Relaxed crystal structures

HfTa2C (R-3m), relaxed in r2SCAN:
{"group": "R-3m", "cell": {"a": 3.113, "c": 22.714}, "sites": [["C", "3a", 0, 0, 0], ["Hf", "3b", 0, 0, 0.5], ["Ta", "6c", 0, 0, 0.2778]]}

Hf2OsC (R-3m), relaxed in r2SCAN:
{"group": "R-3m", "cell": {"a": 3.19, "c": 20.641}, "sites": [["C", "3a", 0, 0, 0], ["Os", "3b", 0, 0, 0.5], ["Hf", "6c", 0, 0, 0.2684]]}

Hf3C (R-3m), relaxed in r2SCAN:
{"group": "R-3m", "cell": {"a": 3.239, "c": 23.665}, "sites": [["C", "3a", 0, 0, 0], ["Hf", "3b", 0, 0, 0.5], ["Hf", "6c", 0, 0, 0.2785]]}

HfZrC2 (Fd-3m), relaxed in r2SCAN:
{"group": "Fd-3m", "origin": 2, "cell": {"a": 9.352}, "sites": [["Hf", "16c", 0, 0, 0], ["Zr", "16d", 0.5, 0.5, 0.5], ["C", "32e", 0.2487, 0.2487, 0.2487]]}

HfZrC2 (I41/amd), relaxed in r2SCAN:
{"group": "I4_1/amd", "origin": 1, "cell": {"a": 4.677, "c": 9.35}, "sites": [["Hf", "4a", 0, 0, 0], ["Zr", "4b", 0, 0, 0.5], ["C", "8e", 0, 0, 0.2484]]}
